Relaxed structures: R-3m NaScO2(10-14) on I4/mmm Ba2SnO4(001)

4 cells of NaScO2(10-14) on 5 of Ba2SnO4(001), with [04-4-1] along [2-10]; the film is strained by +3.8% and +1.2% in the plane and −1.1% along its normal. The learned potential PET-MAD placed the film on the substrate, for up to three pairs of terminations. DFT then relaxed up to 6 Å on each side of the interface, with the rest of the substrate held and the rest of the film rigid, and the same atoms of each slab alone.

The interface (30 Ba, 32 Na, 124 O, 32 Sc and 15 Sn atoms), relaxed in r2SCAN+rVV10:
233
Lattice="4.1438 8.2876 0 -8.2876 4.1438 0 0 0 50.4" pbc="T T F"
O -0.004 0.004 7.417
O -4.148 4.147 7.417
O -0.004 4.147 7.417
O -4.148 8.291 7.417
O -0.004 8.291 7.417
Ba -2.071 2.072 7.515
Ba -6.215 6.216 7.515
Ba -2.071 6.216 7.515
Ba 2.072 6.216 7.515
Ba -2.071 10.36 7.515
Sn -0.004 0.001 9.456
O -4.146 2.074 9.459
O -0.002 2.074 9.459
O -6.219 4.144 9.459
Sn -4.148 4.145 9.456
O -2.075 4.144 9.459
Sn -0.004 4.145 9.456
O 2.069 4.144 9.459
O -4.146 6.217 9.459
O -0.002 6.217 9.459
Sn -4.148 8.289 9.456
O -2.075 8.288 9.459
Sn -0.004 8.289 9.456
O 2.069 8.288 9.459
O -4.146 10.361 9.459
Ba -2.076 2.071 11.401
Ba -6.22 6.215 11.401
Ba -2.076 6.215 11.401
Ba 2.068 6.215 11.401
Ba -2.076 10.359 11.401
O -0.001 0.005 11.525
O -4.145 4.149 11.525
O -0.001 4.149 11.525
O -4.145 8.292 11.525
O -0.001 8.292 11.525
O -2.072 2.072 14.022
O -6.216 6.216 14.022
O -2.072 6.216 14.022
O 2.072 6.216 14.022
O -2.072 10.359 14.022
Ba 0 0 14.146
Ba -4.144 4.144 14.146
Ba 0 4.144 14.146
Ba -4.144 8.288 14.146
Ba 0 8.288 14.146
O -4.144 2.072 16.093
Sn -2.072 2.072 16.093
O 0 2.072 16.093
O -6.216 4.144 16.093
O -2.072 4.144 16.093
O 2.072 4.144 16.093
Sn -6.216 6.216 16.093
O -4.144 6.216 16.093
Sn -2.072 6.216 16.093
O 0 6.216 16.093
Sn 2.072 6.216 16.093
O -2.072 8.288 16.093
O 2.072 8.288 16.093
O -4.144 10.359 16.093
Sn -2.072 10.359 16.093
Ba 0 0 18.039
Ba -4.144 4.144 18.039
Ba 0 4.144 18.039
Ba -4.144 8.288 18.039
Ba 0 8.288 18.039
O -2.072 2.072 18.164
O -6.216 6.216 18.164
O -2.072 6.216 18.164
O 2.072 6.216 18.164
O -2.072 10.359 18.164
O 4.137 8.287 20.629
O -4.131 4.133 20.658
O -0.039 4.22 20.688
O -4.107 8.224 20.671
O 0.013 8.28 20.681
Ba -2.077 2.085 20.777
Ba -6.206 6.221 20.778
Ba -2.063 6.213 20.804
Ba 2.054 6.219 20.783
Ba -2.058 10.335 20.775
O -4.142 2.071 22.718
O 0.022 2.082 22.651
Sn -8.275 4.142 22.681
O -6.205 4.14 22.672
Sn -4.164 4.13 22.737
O 2.071 4.145 22.709
Sn -4.14 8.26 22.726
O 2.077 8.277 22.718
O -4.15 10.349 22.658
O -2.113 4.181 22.768
Sn -0.004 4.175 22.755
O -4.168 6.175 22.785
O 0.03 6.252 22.83
O -2.031 8.261 22.759
Sn 0.021 8.295 22.77
Ba -2.038 2.126 24.599
Ba -6.32 6.145 24.637
Ba 2.209 6.274 24.625
Ba -2.078 10.301 24.64
O -8.226 4.138 24.712
O -4.07 8.278 24.731
O -0.081 4.108 24.77
Ba -2.149 6.22 24.753
O -4.286 4.035 24.887
O 0.097 8.451 24.915
O -2.743 2.543 27.086
Sc -4.389 3.876 27.063
Sc 0.49 8.744 27.083
Na -1.2 4.531 27.237
O -3.685 5.833 27.196
O 2.3 7.703 27.17
Na -0.38 1.511 27.313
Na -2.679 8.038 27.329
O -1.344 10.035 27.279
Na -3.683 11.128 27.284
O -6.331 4.988 27.376
O -0.285 6.763 27.435
O -4.842 8.955 27.449
O 0.949 3.752 27.578
Sc 1.666 5.769 27.633
Sc -5.434 6.972 27.602
O -4.668 3.682 29.3
O 0.406 8.839 29.281
Na -2.447 2.673 29.435
Sc -1.353 10.015 29.393
Sc -6.489 4.754 29.494
Na -3.374 5.756 29.531
O -5.658 6.786 29.542
Sc -0.438 6.892 29.517
Na 2.701 7.966 29.545
Sc 0.659 3.703 29.625
O 1.486 5.786 29.565
O -2.234 7.982 29.641
O -3.227 11.127 29.618
O -0.111 1.737 29.655
O -1.156 4.808 29.669
Na -4.445 9.013 29.659
O -6.657 4.735 31.626
O -0.487 6.837 31.632
O -1.494 9.947 31.585
O 0.574 3.692 31.688
Na -4.38 3.768 31.733
Sc -2.321 7.955 31.75
Na 0.758 8.976 31.732
Sc -3.327 11.048 31.747
Sc -0.244 1.691 31.77
Sc -1.298 4.822 31.77
Na 1.804 5.873 31.804
Na -5.408 6.87 31.797
O -2.098 2.812 31.874
O -3.134 5.92 31.874
O 3.082 7.992 31.874
O -4.17 9.028 31.874
O -0.375 1.689 33.87
O -1.411 4.797 33.87
O -2.447 7.905 33.87
O -3.483 11.013 33.87
Sc -2.232 2.782 33.989
Na 0.876 3.817 33.989
Na -6.376 4.853 33.989
Sc -3.268 5.89 33.989
Na -0.16 6.924 33.989
Sc 2.948 7.962 33.989
Sc -4.304 8.997 33.989
Na -1.196 10.032 33.989
O -4.091 3.875 34.108
O 2.124 5.946 34.108
O -5.127 6.982 34.108
O 1.088 9.054 34.108
O -2.368 2.751 36.104
O -3.404 5.859 36.104
O 2.811 7.931 36.104
O -4.44 8.967 36.104
Na -0.082 1.771 36.222
Sc -4.225 3.844 36.223
Na -1.118 4.879 36.222
Sc 1.991 5.916 36.223
Sc -5.261 6.952 36.223
Na -2.154 7.986 36.222
Sc 0.955 9.024 36.223
Na -3.19 11.094 36.222
O 1.167 3.901 36.341
O -6.085 4.937 36.341
O 0.131 7.009 36.341
O -0.905 10.116 36.341
O -4.362 3.813 38.337
O 1.854 5.885 38.337
O -5.398 6.921 38.337
O 0.818 8.993 38.337
Na -2.075 2.833 38.456
Sc 1.033 3.87 38.456
Sc -6.218 4.906 38.456
Na -3.111 5.941 38.456
Sc -0.003 6.978 38.456
Na 3.104 8.013 38.456
Na -4.147 9.049 38.456
Sc -1.039 10.086 38.456
O 0.209 1.855 38.575
O -0.827 4.963 38.575
O -1.863 8.071 38.575
O -2.899 11.179 38.575
O 0.907 3.823 40.558
O -6.345 4.859 40.558
O -0.129 6.931 40.558
O -1.165 10.039 40.558
Sc 0.116 1.833 40.7
Na -4.084 3.888 40.663
Sc -0.92 4.941 40.7
Na 2.132 5.96 40.663
Na -5.12 6.996 40.663
Sc -1.956 8.049 40.7
Na 1.096 9.068 40.663
Sc -2.992 11.157 40.7
O -1.784 2.925 40.781
O -2.82 6.033 40.781
O 3.396 8.105 40.781
O -3.856 9.141 40.781
O -0.063 1.771 42.764
Sc -1.986 2.86 42.783
O -1.099 4.879 42.764
Sc -3.022 5.968 42.783
O -2.135 7.987 42.764
Sc 3.194 8.04 42.783
Sc -4.058 9.076 42.783
O -3.171 11.095 42.764
Na 1.22 3.923 42.999
O -3.709 4.009 42.968
Na -6.032 4.959 42.999
O 2.506 6.081 42.968
Na 0.184 7.03 42.999
O -4.745 7.117 42.968
O 1.47 9.188 42.968
Na -0.852 10.138 42.999

The strained slab of R-3m NaScO2(10-14) alone (32 Na, 64 O and 32 Sc atoms), relaxed in r2SCAN+rVV10:
128
Lattice="4.1438 8.2876 0 -8.2876 4.1438 0 0 0 28.8" pbc="T T F"
Na -0.442 1.647 6.505
O -2.764 2.598 6.535
Na -1.476 4.754 6.504
O -3.801 5.705 6.535
O 2.416 7.777 6.535
Na -2.513 7.864 6.504
O -4.836 8.813 6.535
Na -3.547 10.973 6.504
Sc -4.493 3.749 6.723
O 0.84 3.799 6.736
O -6.412 4.835 6.736
Sc 1.723 5.821 6.723
Sc -5.53 6.856 6.722
O -0.196 6.907 6.736
Sc 0.686 8.928 6.723
O -1.232 10.014 6.736
O -4.69 3.683 8.722
O 1.526 5.754 8.722
O -5.726 6.79 8.722
O 0.49 8.862 8.722
Na -2.395 2.722 8.848
Sc 0.659 3.74 8.803
Sc -6.592 4.776 8.803
Na -3.431 5.832 8.848
Sc -0.377 6.847 8.802
Na 2.787 7.901 8.847
Na -4.465 8.936 8.848
Sc -1.413 9.955 8.803
O -0.13 1.75 8.947
O -1.166 4.858 8.947
O -2.202 7.965 8.947
O -3.238 11.073 8.947
O 0.569 3.709 10.93
O -6.683 4.745 10.93
O -0.467 6.817 10.93
O -1.504 9.925 10.93
Sc -0.247 1.714 11.059
Na -4.4 3.779 11.053
Sc -1.282 4.821 11.06
Na 1.816 5.852 11.053
Na -5.438 6.886 11.053
Sc -2.319 7.929 11.06
Na 0.779 8.958 11.053
Sc -3.354 11.037 11.06
O -2.105 2.809 11.17
O -3.141 5.916 11.17
O 3.075 7.988 11.17
O -4.177 9.024 11.17
O -0.382 1.685 13.166
O -1.418 4.793 13.166
O -2.454 7.901 13.166
O -3.49 11.009 13.166
Sc -2.239 2.778 13.285
Na 0.869 3.813 13.284
Na -6.383 4.849 13.284
Sc -3.275 5.886 13.285
Na -0.167 6.92 13.284
Sc 2.941 7.958 13.285
Sc -4.311 8.994 13.285
Na -1.203 10.028 13.284
O -4.098 3.871 13.403
O 2.117 5.943 13.403
O -5.134 6.979 13.403
O 1.081 9.05 13.403
O -2.375 2.747 15.399
O -3.411 5.855 15.399
O 2.804 7.927 15.399
O -4.447 8.963 15.399
Na -0.089 1.767 15.518
Sc -4.232 3.84 15.518
Na -1.125 4.875 15.518
Sc 1.984 5.912 15.518
Sc -5.268 6.948 15.518
Na -2.161 7.983 15.518
Sc 0.948 9.02 15.518
Na -3.197 11.09 15.518
O 1.16 3.897 15.636
O -6.092 4.933 15.636
O 0.124 7.005 15.636
O -0.912 10.113 15.636
O -4.369 3.809 17.633
O 1.847 5.881 17.633
O -5.405 6.917 17.633
O 0.811 8.989 17.633
Na -2.082 2.829 17.751
Sc 1.026 3.866 17.752
Sc -6.226 4.902 17.752
Na -3.118 5.937 17.751
Sc -0.01 6.974 17.752
Na 3.098 8.009 17.751
Na -4.154 9.045 17.751
Sc -1.046 10.082 17.752
O 0.202 1.851 17.87
O -0.834 4.959 17.87
O -1.87 8.067 17.87
O -2.906 11.175 17.87
O 0.9 3.819 19.853
O -6.352 4.855 19.853
O -0.136 6.927 19.853
O -1.172 10.035 19.853
Sc 0.109 1.829 19.995
Na -4.091 3.884 19.959
Sc -0.927 4.937 19.995
Na 2.125 5.956 19.959
Na -5.127 6.992 19.959
Sc -1.963 8.045 19.995
Na 1.089 9.064 19.959
Sc -2.999 11.153 19.995
O -1.791 2.922 20.077
O -2.827 6.029 20.077
O 3.389 8.101 20.077
O -3.863 9.137 20.077
O -0.07 1.767 22.059
Sc -1.993 2.856 22.078
O -1.106 4.875 22.059
Sc -3.029 5.964 22.078
O -2.142 7.983 22.059
Sc 3.187 8.036 22.078
Sc -4.065 9.072 22.078
O -3.178 11.091 22.059
Na 1.213 3.919 22.295
O -3.716 4.005 22.263
Na -6.039 4.955 22.295
O 2.499 6.077 22.263
Na 0.177 7.027 22.295
O -4.752 7.113 22.263
O 1.464 9.185 22.263
Na -0.859 10.134 22.295
